Relaxed point defects in Bi2Ti4O11 (C2/m)

Each is one defect in a periodic cell, named by the atoms that it adds and removes. Nearby atoms may have rearranged, and its site needn't be the most stable one. Unless it was free, the lattice is the bulk crystal's, which may come from another functional.

Ni in place of one Bi atom (Bi9NiO55Ti20, charge -1, atomic moments summing to 1.9 μB), loosely relaxed in r2SCAN:
85
Lattice="-6.9028 0 7.4618 -7.821 0 -7.4557 -7.3619 -9.4413 0.003" pbc="T T T"
O -12.397 -5.75 -7.115
Ti -6.965 0 -5.829
O -13.89 -7.567 -5.658
O -11.03 -3.614 -4.941
O -8.378 -3.765 -4.787
O -8.475 0.001 -4.806
O -12.816 -5.681 -4.342
O -13.022 -9.439 -4.182
Ti -12.772 -7.565 -3.955
Ti -12.793 -3.797 -3.956
Ti -17.102 -9.44 -3.474
Ti -9.719 -7.565 -3.491
Ti -9.762 -3.776 -3.517
O -9.633 -5.657 -3.219
O -17.004 -7.552 -3.126
O -9.647 -1.888 -3.129
O -14.154 -3.91 -2.675
O -6.745 -2.019 -2.653
O -14.103 -7.418 -2.649
O -11.468 -7.573 -2.518
O -11.52 -3.858 -2.466
O -4.107 -1.867 -2.521
O -18.834 -9.439 -2.427
O -15.863 -9.44 -1.888
O -8.598 -7.537 -1.855
O -16.124 -5.681 -1.684
O -8.762 -3.755 -1.693
Ti -15.587 -7.56 -1.635
Ti -8.271 -5.623 -1.606
Ti -15.633 -3.811 -1.608
Ti -8.229 -1.874 -1.633
Bi -19.51 -7.679 -1.072
Bi -12.147 -1.767 -1.081
Bi -12.109 -9.439 -1.005
Bi -12.09 -5.562 -0.993
Bi -4.728 -3.891 -0.99
O -10.078 -9.439 -0.432
O -10.061 -5.736 -0.372
O -17.458 -7.803 -0.275
O -10.094 -1.65 -0.277
O -14.706 -7.486 -0.003
O -7.315 -5.697 -0.021
O -14.68 -3.735 -0.018
O -7.34 -1.95 -0.007
O -7.49 -9.433 0.064
O -11.94 -3.691 0.344
O -12.207 -0.003 0.326
O -11.996 -7.618 0.414
O -4.631 -1.824 0.412
Bi -9.932 -7.499 1.039
Bi -17.268 -6.06 1.034
Bi -2.562 -1.943 1.039
Bi -9.905 -3.385 1.053
Ni -10.397 0 1.066
Ti -13.828 -7.528 1.62
Ti -6.449 -5.687 1.62
Ti -13.811 -3.755 1.618
Ti -6.467 -1.914 1.619
O -13.355 -5.643 1.741
O -5.993 -3.795 1.739
O -13.433 -1.874 1.802
O -6.14 0 1.858
O -17.927 -7.736 2.403
O -10.57 -1.698 2.399
O -10.632 -9.44 2.525
O -10.57 -5.82 2.516
O -15.353 -7.414 2.594
O -7.997 -2.022 2.587
O -7.921 -5.676 2.67
O -12.349 -3.755 3.112
O -12.548 -7.543 3.274
O -5.19 -1.893 3.273
Ti -12.337 -5.644 3.505
Ti -12.32 -1.878 3.508
Ti -4.985 0 3.465
Ti -9.308 -5.661 3.941
Ti -9.261 -1.867 3.968
O -9.174 -3.783 4.242
O -9.043 0.001 4.222
O -13.698 -5.526 4.78
O -13.547 -9.437 4.968
O -11.062 -5.585 4.99
O -8.141 -1.896 5.604
Ti -15.138 -9.437 5.845
O -9.602 -3.701 7.09

Ni in place of one Bi atom (Bi9NiO55Ti20, charge +1), loosely relaxed in r2SCAN:
85
Lattice="-6.9028 0 7.4618 -7.821 0 -7.4557 -7.3619 -9.4413 0.003" pbc="T T T"
O -12.388 -5.695 -7.148
O -13.89 -7.569 -5.671
Ti -7.033 -0.003 -5.747
O -11.002 -3.792 -5.013
O -15.964 -9.424 -4.894
O -8.392 -3.774 -4.785
O -12.796 -5.698 -4.369
O -5.838 -0.002 -4.095
Ti -12.759 -7.587 -4.015
Ti -12.802 -3.797 -3.978
Ti -9.718 -7.603 -3.547
Ti -9.737 -3.795 -3.46
Ti -9.773 -0.001 -3.404
O -9.625 -5.667 -3.209
O -17.014 -7.552 -3.105
O -9.641 -1.89 -3.137
O -14.134 -3.93 -2.679
O -14.077 -7.357 -2.642
O -6.71 -2.102 -2.642
O -11.469 -7.487 -2.526
O -11.515 -3.795 -2.491
O -11.5 -0.012 -2.462
O -8.446 -0.002 -1.953
O -8.615 -7.535 -1.831
O -16.15 -5.688 -1.654
O -8.787 -3.748 -1.666
Ti -15.526 -7.56 -1.638
Ti -8.256 -5.656 -1.622
Ti -15.613 -3.778 -1.632
Ti -8.165 -1.883 -1.644
Bi -12.134 -5.683 -1.113
Bi -4.788 -3.741 -1.107
Bi -12.09 -9.43 -1.035
Bi -19.45 -7.592 -0.988
Bi -12.103 -1.833 -1.021
O -2.672 -0.002 -0.37
O -10.082 -5.674 -0.336
O -17.502 -8.011 -0.119
O -10.147 -1.454 -0.134
O -14.659 -7.517 -0.02
O -7.339 -5.688 -0.014
O -14.722 -3.77 -0.006
O -7.299 -1.924 -0.025
O -14.656 -0.01 0.001
O -11.968 -3.738 0.307
O -11.967 -7.605 0.362
O -4.61 -1.828 0.365
O -12.132 -0.008 0.453
Bi -17.286 -5.492 1.026
Bi -9.934 -7.571 1.107
Bi -9.985 -3.892 1.055
Bi -2.573 -1.811 1.109
Ni -10.447 -0.012 1.095
Ti -13.83 -7.538 1.61
Ti -6.467 -5.678 1.623
Ti -13.826 -3.768 1.615
Ti -6.467 -1.901 1.606
O -13.46 -9.44 1.826
O -13.386 -5.65 1.76
O -6.024 -3.794 1.753
O -13.45 -1.877 1.803
O -10.607 -1.436 2.442
O -10.635 -9.432 2.479
O -17.968 -8.03 2.457
O -10.546 -5.667 2.45
O -15.331 -7.478 2.622
O -7.973 -1.964 2.613
O -7.941 -5.686 2.672
O -12.306 -3.743 3.069
O -12.467 -7.527 3.216
O -5.101 -1.911 3.205
Ti -12.305 -1.86 3.45
Ti -12.36 -9.438 3.466
Ti -12.352 -5.644 3.492
Ti -9.254 -1.835 3.919
Ti -9.285 -5.651 4.006
O -9.159 -3.779 4.244
O -9.098 0 4.334
O -13.685 -5.497 4.776
O -6.256 0.001 4.843
O -11.008 -1.959 4.932
O -11.059 -5.636 4.972
O -8.149 -1.901 5.619
Ti -15.115 -9.437 5.846
O -9.626 -3.734 7.11

Ni in place of one Bi atom (Bi9NiO55Ti20, charge -3), loosely relaxed in r2SCAN:
85
Lattice="-6.9028 0 7.4618 -7.821 0 -7.4557 -7.3619 -9.4413 0.003" pbc="T T T"
O -12.438 -5.658 -7.08
Ti -14.263 -9.44 -5.882
O -13.882 -7.548 -5.693
O -11.042 -3.685 -4.994
O -8.416 -3.78 -4.846
O -8.424 -0.003 -4.812
O -12.93 -5.644 -4.281
O -13.068 -9.44 -4.166
Ti -12.773 -3.778 -3.978
Ti -12.836 -7.537 -3.943
Ti -9.789 -7.625 -3.589
Ti -17.055 -9.438 -3.527
Ti -9.741 -3.813 -3.508
O -9.62 -5.699 -3.251
O -17.006 -7.541 -3.204
O -9.647 -1.9 -3.206
O -14.11 -3.758 -2.665
O -6.795 -1.987 -2.651
O -14.156 -7.45 -2.644
O -11.515 -7.632 -2.498
O -11.494 -3.891 -2.502
O -4.152 -1.812 -2.5
O -11.463 0.001 -2.44
O -15.941 -9.439 -1.856
O -8.661 -7.554 -1.778
O -16.019 -5.629 -1.842
O -8.661 -3.812 -1.84
Ti -8.256 -5.699 -1.671
Ti -15.616 -3.741 -1.663
Ti -15.659 -7.547 -1.606
Ti -8.294 -1.887 -1.614
Bi -12.141 -9.436 -1.04
Bi -19.44 -7.683 -1.016
Bi -12.135 -5.58 -1.024
Bi -4.771 -3.844 -1.035
Bi -12.072 -1.747 -1.015
O -10.04 -1.982 -0.451
O -10.12 -9.438 -0.386
O -17.407 -7.447 -0.449
O -10.088 -5.664 -0.391
O -14.694 -7.47 -0.021
O -7.349 -5.646 -0.031
O -14.707 -3.798 -0.025
O -7.329 -1.973 -0.026
O -7.482 -9.435 0.069
O -19.471 -9.438 0.362
O -11.985 -7.557 0.377
O -11.977 -3.782 0.378
O -4.622 -1.888 0.377
Bi -9.938 -7.502 1.018
Bi -17.262 -5.818 1.013
Bi -9.897 -3.617 0.993
Bi -2.579 -1.931 1.023
Ti -13.832 -7.552 1.602
Ti -6.465 -5.655 1.59
Ti -13.826 -3.785 1.597
Ti -6.468 -1.892 1.596
O -13.402 -5.668 1.76
O -6.039 -3.773 1.757
O -13.417 -1.89 1.762
O -6.058 -0.001 1.78
Ni -18.196 -9.439 2.245
O -17.985 -7.496 2.426
O -10.617 -1.946 2.426
O -10.593 -9.44 2.487
O -10.581 -5.748 2.465
O -15.314 -7.534 2.62
O -7.957 -5.652 2.611
O -7.951 -1.917 2.619
O -12.481 -7.563 3.208
O -12.47 -3.794 3.179
O -5.12 -1.875 3.209
Ti -12.312 -5.664 3.48
Ti -12.371 -1.903 3.512
Ti -4.965 -0.001 3.477
Ti -9.281 -5.625 3.947
Ti -9.327 -1.816 3.868
O -9.162 -3.743 4.221
O -9.024 -0.004 4.334
O -13.654 -5.683 4.79
O -13.571 -9.438 4.904
O -11.035 -5.559 4.957
O -8.191 -1.884 5.684
Ti -15.135 -9.44 5.84
O -9.629 -3.772 7.07

Ni in place of one Bi atom (Bi9NiO55Ti20, charge -2, atomic moments summing to 1 μB), loosely relaxed in r2SCAN:
85
Lattice="-6.9028 0 7.4618 -7.821 0 -7.4557 -7.3619 -9.4413 0.003" pbc="T T T"
O -12.444 -5.662 -7.068
Ti -6.916 0.001 -5.895
O -13.889 -7.552 -5.68
O -11.045 -3.703 -4.997
O -8.423 -3.773 -4.848
O -8.364 0 -4.757
O -12.847 -9.439 -4.285
O -12.941 -5.65 -4.254
Ti -12.771 -3.766 -3.972
Ti -12.876 -7.51 -3.909
Ti -9.787 -7.599 -3.569
Ti -17.067 -9.439 -3.525
Ti -9.741 -3.797 -3.508
O -9.614 -5.691 -3.253
O -17.019 -7.545 -3.196
O -9.659 -1.896 -3.199
O -14.185 -7.564 -2.675
O -14.102 -3.744 -2.656
O -6.824 -1.881 -2.682
O -11.524 -7.61 -2.503
O -11.489 -3.881 -2.497
O -4.162 -1.834 -2.507
O -18.833 -9.44 -2.44
O -15.986 -5.642 -1.857
O -8.63 -3.797 -1.855
O -16 -9.44 -1.812
O -8.667 -7.552 -1.787
Ti -8.254 -5.688 -1.67
Ti -15.612 -3.75 -1.665
Ti -15.701 -7.559 -1.57
Ti -8.337 -1.876 -1.576
Bi -12.137 -9.438 -1.041
Bi -19.429 -7.679 -1.015
Bi -12.136 -5.569 -1.015
Bi -4.77 -3.862 -1.023
Bi -12.066 -1.756 -1.017
O -10.114 -9.438 -0.386
O -17.399 -7.44 -0.434
O -10.084 -5.652 -0.391
O -10.035 -1.992 -0.439
O -14.681 -7.462 -0.033
O -7.351 -5.653 -0.029
O -14.712 -3.791 -0.024
O -7.319 -1.979 -0.038
O -0.126 0.001 0.064
O -19.466 -9.44 0.349
O -11.987 -7.549 0.373
O -11.984 -3.777 0.39
O -4.626 -1.894 0.37
Bi -9.939 -7.501 1.01
Bi -17.276 -5.804 1.044
Bi -9.914 -3.627 1.033
Bi -2.581 -1.932 1.007
Ti -13.833 -7.551 1.608
Ti -6.471 -5.661 1.59
Ti -13.832 -3.78 1.595
Ti -6.47 -1.892 1.603
O -13.408 -5.665 1.775
O -6.047 -3.776 1.771
O -13.427 -1.887 1.777
O -6.051 -0.001 1.775
Ni -18.073 -9.433 2.058
O -17.981 -7.493 2.427
O -10.615 -1.941 2.425
O -10.574 -9.44 2.485
O -10.585 -5.737 2.463
O -15.327 -7.552 2.612
O -7.966 -5.662 2.608
O -7.965 -1.895 2.608
O -12.481 -7.564 3.206
O -12.476 -3.787 3.201
O -5.118 -1.873 3.204
Ti -12.312 -5.677 3.487
Ti -12.415 -1.93 3.547
Ti -4.959 -0.001 3.475
Ti -9.281 -5.641 3.947
Ti -9.328 -1.843 3.889
O -9.153 -3.751 4.214
O -9.071 -0.003 4.328
O -13.646 -5.693 4.8
O -13.582 -9.439 4.897
O -11.031 -5.562 4.962
O -8.201 -1.887 5.672
Ti -15.147 -9.44 5.82
O -9.623 -3.786 7.069

Ni in place of one Bi atom (Bi9NiO55Ti20, atomic moments summing to 2.8 μB), loosely relaxed in r2SCAN:
85
Lattice="-6.9028 0 7.4618 -7.821 0 -7.4557 -7.3619 -9.4413 0.003" pbc="T T T"
O -12.399 -5.753 -7.122
Ti -6.972 0 -5.832
O -13.882 -7.57 -5.657
O -11.031 -3.626 -4.936
O -8.371 -3.75 -4.784
O -8.478 -0.009 -4.816
O -12.799 -5.681 -4.332
O -13.03 -9.439 -4.179
Ti -12.806 -3.797 -3.974
Ti -12.783 -7.569 -3.947
Ti -17.095 -9.44 -3.478
Ti -9.711 -7.572 -3.482
Ti -9.746 -3.77 -3.523
O -9.671 -5.646 -3.208
O -17.004 -7.559 -3.129
O -9.653 -1.88 -3.121
O -14.156 -3.897 -2.68
O -14.099 -7.418 -2.64
O -6.742 -2.024 -2.646
O -11.465 -7.58 -2.516
O -4.105 -1.855 -2.516
O -18.834 -9.439 -2.428
O -11.525 -3.77 -2.442
O -15.863 -9.44 -1.888
O -8.596 -7.537 -1.861
O -16.118 -5.681 -1.698
O -8.753 -3.756 -1.701
Ti -15.586 -7.56 -1.628
Ti -8.271 -5.621 -1.602
Ti -15.633 -3.814 -1.604
Ti -8.228 -1.875 -1.623
Bi -19.479 -7.608 -1.124
Bi -12.104 -1.841 -1.133
Bi -12.082 -5.601 -1.007
Bi -4.726 -3.86 -1.003
Bi -4.75 -0.003 -1.013
O -10.081 -9.436 -0.424
O -10.057 -5.742 -0.372
O -17.46 -7.796 -0.279
O -10.092 -1.656 -0.274
O -14.713 -7.473 0.002
O -7.319 -5.701 -0.017
O -14.684 -3.731 -0.015
O -7.344 -1.949 -0.003
O -7.478 -9.427 0.059
O -11.947 -3.683 0.336
O -12.187 -0.006 0.337
O -12 -7.591 0.407
O -4.63 -1.847 0.404
Bi -9.929 -7.503 1.047
Bi -17.262 -6.059 1.071
Bi -9.91 -3.396 1.092
Bi -2.555 -1.936 1.05
Ni -10.446 -0.005 1.078
Ti -13.836 -7.527 1.617
Ti -6.443 -5.693 1.606
Ti -13.806 -3.746 1.605
Ti -6.475 -1.913 1.617
O -13.362 -5.636 1.748
O -5.996 -3.801 1.741
O -13.509 -9.44 1.845
O -13.423 -1.87 1.802
O -17.932 -7.758 2.4
O -10.572 -1.678 2.399
O -10.573 -5.803 2.521
O -3.275 0 2.525
O -15.356 -7.398 2.601
O -8 -2.042 2.595
O -7.914 -5.684 2.673
O -12.329 -3.756 3.118
O -12.544 -7.545 3.257
O -5.188 -1.892 3.256
Ti -12.349 -5.643 3.487
Ti -12.331 -1.874 3.518
Ti -4.997 0 3.451
Ti -9.291 -5.665 3.935
Ti -9.253 -1.859 3.977
O -16.405 -9.439 4.226
O -9.215 -3.79 4.256
O -13.697 -5.537 4.778
O -13.548 -9.439 4.959
O -11.066 -5.676 5.018
O -8.142 -1.898 5.604
Ti -15.134 -9.438 5.853
O -9.6 -3.701 7.092

Rh in place of one Ti atom (Bi10O55RhTi19, charge -1), loosely relaxed in r2SCAN:
85
Lattice="-6.9028 0 7.4618 -7.821 0 -7.4557 -7.3619 -9.4413 0.003" pbc="T T T"
O -12.439 -5.647 -7.076
Ti -6.949 -0.004 -5.788
O -13.87 -7.54 -5.678
O -11.051 -3.803 -4.996
O -8.43 -3.821 -4.835
O -8.321 -0.004 -4.73
O -5.517 -0.001 -4.265
O -12.933 -5.664 -4.249
Ti -12.791 -7.556 -3.981
Ti -12.803 -3.783 -3.963
Ti -9.745 -7.555 -3.504
Ti -9.751 -3.772 -3.474
Rh -9.79 0.001 -3.415
O -17.042 -7.479 -3.242
O -9.626 -5.693 -3.196
O -9.686 -1.962 -3.249
O -14.143 -7.568 -2.677
O -14.135 -3.764 -2.659
O -6.782 -1.876 -2.683
O -11.509 -7.561 -2.47
O -11.518 -3.827 -2.461
O -4.146 -1.886 -2.474
O -11.539 0 -2.4
O -8.657 -7.563 -1.792
O -16.023 -5.652 -1.784
O -8.663 -3.788 -1.787
O -8.656 0 -1.686
Ti -15.623 -7.552 -1.645
Ti -8.262 -5.68 -1.622
Ti -15.621 -3.758 -1.619
Ti -8.256 -1.886 -1.646
Bi -4.752 0.001 -1.063
Bi -19.512 -7.553 -1.012
Bi -12.119 -5.659 -1.036
Bi -4.756 -3.784 -1.036
Bi -12.149 -1.89 -1.017
O -10.079 -9.44 -0.362
O -17.459 -7.544 -0.376
O -10.079 -5.67 -0.367
O -10.096 -1.895 -0.379
O -14.715 -7.537 -0.023
O -7.339 -5.664 -0.017
O -14.703 -3.777 -0.012
O -7.346 -1.907 -0.028
O -0.022 0 0.006
O -11.981 -7.574 0.389
O -11.979 -3.799 0.381
O -4.619 -1.871 0.386
O -11.988 -0.003 0.372
Bi -17.295 -9.439 1.009
Bi -9.954 -7.577 1.135
Bi -17.297 -5.625 1.053
Bi -9.935 -3.81 1.054
Bi -2.592 -1.859 1.128
Ti -13.828 -7.554 1.606
Ti -6.481 -5.664 1.626
Ti -13.839 -3.783 1.629
Ti -6.463 -1.892 1.605
O -13.414 -5.677 1.783
O -6.052 -3.768 1.78
O -13.407 -1.906 1.779
O -6.058 -0.002 1.794
O -3.224 -0.002 2.428
O -17.937 -7.537 2.464
O -10.594 -5.639 2.462
O -10.575 -1.903 2.46
O -15.318 -7.569 2.632
O -7.977 -5.621 2.62
O -7.958 -1.874 2.625
O -12.436 -7.555 3.201
O -12.471 -3.779 3.208
O -5.076 -1.888 3.198
Ti -12.348 -5.667 3.497
Ti -12.33 -1.894 3.477
Ti -5.002 -0.003 3.514
Ti -9.296 -5.665 3.987
Ti -9.284 -1.882 3.956
O -9.164 -3.751 4.26
O -9.18 -0.001 4.261
O -13.679 -5.678 4.798
O -6.3 -0.001 4.817
O -11.061 -5.619 4.997
O -8.198 -1.878 5.666
Ti -15.172 -9.44 5.877
O -9.62 -3.77 7.09

Rh in place of one Ti atom (Bi10O55RhTi19, charge +1, atomic moments summing to 1.9 μB), loosely relaxed in r2SCAN:
85
Lattice="-6.9028 0 7.4618 -7.821 0 -7.4557 -7.3619 -9.4413 0.003" pbc="T T T"
O -12.454 -5.679 -7.091
Ti -6.812 -0.002 -5.919
O -13.906 -7.562 -5.66
O -11.053 -3.809 -4.999
O -8.437 -3.786 -4.829
O -8.344 0 -4.665
O -12.939 -5.671 -4.256
O -5.525 0 -4.275
Ti -12.808 -7.556 -3.953
Ti -12.805 -3.794 -3.969
Ti -9.755 -7.554 -3.498
Ti -9.753 -3.798 -3.506
Rh -9.711 0.001 -3.463
O -17.039 -7.514 -3.217
O -9.626 -5.68 -3.204
O -9.681 -1.93 -3.221
O -14.147 -7.569 -2.653
O -6.786 -1.873 -2.657
O -14.119 -3.774 -2.642
O -18.786 -9.44 -2.477
O -11.51 -7.556 -2.462
O -11.507 -3.805 -2.462
O -4.147 -1.89 -2.466
O -8.657 -7.56 -1.79
O -16.033 -5.66 -1.784
O -8.668 -3.781 -1.793
O -8.672 -0.002 -1.793
Ti -15.618 -7.517 -1.598
Ti -8.252 -5.679 -1.623
Ti -15.613 -3.76 -1.62
Ti -8.253 -1.925 -1.599
Bi -19.474 -7.476 -1.096
Bi -12.107 -1.967 -1.101
Bi -12.14 -9.44 -1.043
Bi -12.135 -5.687 -1.044
Bi -4.778 -3.754 -1.042
O -10.093 -9.44 -0.372
O -17.447 -7.562 -0.376
O -10.09 -5.671 -0.369
O -10.084 -1.879 -0.379
O -14.712 -7.577 -0.002
O -7.358 -5.667 -0.007
O -14.72 -3.773 -0.004
O -7.347 -1.867 -0.005
O -0.085 -0.001 0.077
O -11.995 -7.562 0.383
O -11.996 -3.766 0.368
O -4.633 -1.882 0.381
O -12.041 -0.002 0.373
Bi -9.973 -0.001 1.048
Bi -9.95 -7.554 1.066
Bi -17.311 -5.646 1.071
Bi -9.947 -3.794 1.067
Bi -2.589 -1.878 1.062
Ti -13.829 -7.553 1.639
Ti -6.481 -5.667 1.62
Ti -13.839 -3.778 1.623
Ti -6.464 -1.895 1.636
O -13.422 -5.667 1.78
O -6.059 -3.777 1.78
O -13.447 -1.882 1.798
O -6.042 -0.002 1.82
O -3.2 0 2.443
O -17.953 -7.543 2.475
O -10.596 -5.632 2.461
O -10.59 -1.899 2.472
O -15.33 -7.564 2.641
O -7.98 -5.655 2.629
O -7.968 -1.88 2.636
O -12.451 -7.552 3.214
O -12.481 -3.771 3.201
O -5.09 -1.891 3.216
Ti -12.35 -5.655 3.488
Ti -12.347 -1.89 3.507
Ti -4.989 -0.004 3.497
Ti -9.294 -5.64 3.956
Ti -9.294 -1.884 3.961
O -9.167 -3.765 4.253
O -9.148 -0.002 4.271
O -13.664 -5.672 4.812
O -6.22 0.001 4.907
O -11.05 -5.639 4.994
O -8.194 -1.881 5.668
Ti -15.159 -9.44 5.844
O -9.631 -3.767 7.09

Rh in place of one Ti atom (Bi10O55RhTi19, charge +3, atomic moments summing to 3.6 μB), loosely relaxed in r2SCAN:
85
Lattice="-6.9028 0 7.4618 -7.821 0 -7.4557 -7.3619 -9.4413 0.003" pbc="T T T"
O -12.47 -5.669 -7.094
Ti -6.795 -0.001 -5.936
O -13.914 -7.559 -5.648
O -11.052 -3.802 -5.001
O -8.435 -3.746 -4.826
O -8.333 -0.01 -4.646
O -5.503 0.001 -4.282
O -12.928 -5.668 -4.246
Ti -12.815 -7.558 -3.955
Ti -12.801 -3.795 -3.98
Ti -9.748 -7.562 -3.495
Ti -9.737 -3.822 -3.511
Rh -9.747 0.001 -3.476
O -17.046 -7.567 -3.234
O -9.618 -5.671 -3.225
O -9.691 -1.879 -3.23
O -6.777 -1.852 -2.651
O -14.139 -7.595 -2.648
O -14.093 -3.763 -2.623
O -18.81 -9.434 -2.46
O -11.502 -7.542 -2.463
O -11.484 -3.79 -2.462
O -4.14 -1.893 -2.467
O -8.656 -7.555 -1.794
O -16.017 -5.678 -1.815
O -8.658 -3.768 -1.817
O -8.687 -0.003 -1.803
Ti -15.604 -7.53 -1.574
Ti -8.235 -5.672 -1.621
Ti -15.596 -3.773 -1.616
Ti -8.241 -1.916 -1.578
Bi -19.485 -7.467 -1.112
Bi -12.142 -5.695 -1.073
Bi -4.776 -3.763 -1.076
Bi -12.121 -1.994 -1.116
Bi -4.765 -0.009 -1.061
O -17.445 -7.569 -0.385
O -10.087 -5.673 -0.378
O -10.084 -1.886 -0.383
O -2.725 -0.004 -0.366
O -14.714 -7.575 0.005
O -7.371 -5.659 0.001
O -14.732 -3.783 0.004
O -7.352 -1.869 0.004
O -0.106 0 0.096
O -19.42 -9.429 0.367
O -12.007 -7.546 0.372
O -12.01 -3.763 0.364
O -4.647 -1.891 0.37
Bi -9.957 -7.47 1.02
Bi -2.593 -1.952 1.013
Bi -17.363 -9.429 1.076
Bi -17.329 -5.681 1.086
Bi -9.967 -3.742 1.083
Ti -13.821 -7.554 1.641
Ti -6.473 -5.668 1.61
Ti -13.833 -3.772 1.614
Ti -6.457 -1.891 1.636
O -13.438 -5.665 1.805
O -6.073 -3.777 1.806
O -13.444 -1.88 1.805
O -6.042 -0.002 1.823
O -17.953 -7.54 2.466
O -10.594 -5.643 2.457
O -10.589 -1.906 2.464
O -3.172 -0.004 2.506
O -15.331 -7.577 2.642
O -7.98 -5.686 2.633
O -7.967 -1.873 2.641
O -12.435 -7.559 3.211
O -12.467 -3.772 3.212
O -5.07 -1.882 3.215
Ti -12.345 -5.655 3.474
Ti -12.352 -1.888 3.505
Ti -5.038 -0.004 3.524
Ti -9.281 -5.614 3.951
Ti -9.286 -1.875 3.966
O -9.167 -3.774 4.245
O -9.167 -0.002 4.278
O -13.636 -5.679 4.833
O -13.6 -9.438 4.929
O -11.027 -5.657 4.993
O -8.191 -1.889 5.664
Ti -7.824 -0.001 5.872
O -9.626 -3.772 7.083

Rh in place of one Ti atom (Bi10O55RhTi19, charge -3), loosely relaxed in r2SCAN:
85
Lattice="-6.9028 0 7.4618 -7.821 0 -7.4557 -7.3619 -9.4413 0.003" pbc="T T T"
O -12.458 -5.679 -7.068
Rh -6.655 0.001 -5.751
O -13.913 -7.486 -5.685
O -11.039 -3.765 -4.995
O -8.428 -3.769 -4.816
O -8.272 -0.002 -4.631
O -12.908 -5.656 -4.248
Ti -12.867 -7.71 -4.082
Ti -12.795 -3.808 -3.971
Ti -17.004 -9.438 -3.564
Ti -9.783 -7.548 -3.47
Ti -9.738 -3.759 -3.498
O -5.027 -0.001 -3.454
O -16.983 -7.544 -3.173
O -9.599 -5.652 -3.237
O -9.622 -1.896 -3.175
O -6.77 -1.888 -2.657
O -14.131 -7.549 -2.65
O -14.111 -3.752 -2.631
O -11.496 -3.76 -2.464
O -18.846 -9.438 -2.449
O -11.474 -7.406 -2.403
O -8.694 -7.531 -1.788
O -16.016 -5.661 -1.787
O -8.657 -3.777 -1.789
O -16.005 -9.438 -1.73
Ti -15.607 -7.556 -1.62
Ti -8.249 -5.657 -1.621
Ti -15.609 -3.781 -1.616
Ti -8.243 -1.878 -1.626
Bi -4.883 -0.004 -1.25
Bi -19.478 -7.534 -1.069
Bi -12.172 -5.748 -1.092
Bi -4.811 -3.708 -1.103
Bi -12.113 -1.925 -1.062
O -2.836 0 -0.461
O -17.448 -7.535 -0.361
O -10.106 -5.638 -0.391
O -10.084 -1.898 -0.362
O -7.642 -9.417 0.024
O -14.723 -7.531 0.018
O -7.375 -5.616 0.003
O -14.733 -3.821 0.006
O -7.358 -1.901 0.012
O -12.014 -7.495 0.381
O -11.993 -3.77 0.391
O -4.653 -1.956 0.375
O -11.936 -0.003 0.4
Bi -9.958 -7.637 0.965
Bi -9.962 -3.851 1.044
Bi -2.604 -1.845 0.972
Bi -17.336 -5.623 1.051
Bi -9.867 -0.014 1.059
Ti -13.829 -7.572 1.647
Ti -6.447 -5.652 1.637
Ti -13.81 -3.788 1.643
Ti -6.467 -1.871 1.643
O -13.44 -5.682 1.827
O -6.085 -3.757 1.83
O -13.443 -1.954 1.757
O -6.058 0.001 1.811
O -10.532 -9.439 2.428
O -17.98 -7.615 2.467
O -10.581 -5.654 2.466
O -10.617 -1.82 2.465
O -7.969 -5.666 2.642
O -7.981 -1.871 2.649
O -15.342 -7.565 2.654
O -12.44 -7.56 3.211
O -12.456 -3.779 3.217
O -5.077 -1.876 3.205
Ti -12.406 -1.732 3.369
Ti -12.336 -5.63 3.484
Ti -12.33 -9.44 3.559
Ti -9.277 -5.677 3.959
Ti -9.322 -1.889 3.992
O -9.138 -3.787 4.226
O -9.205 0 4.237
O -13.654 -5.686 4.827
O -6.273 0 4.844
O -11.035 -5.684 4.994
O -11.014 -2.039 5.055
O -8.232 -1.906 5.677
Ti -15.179 -9.438 5.884
O -9.647 -3.806 7.069
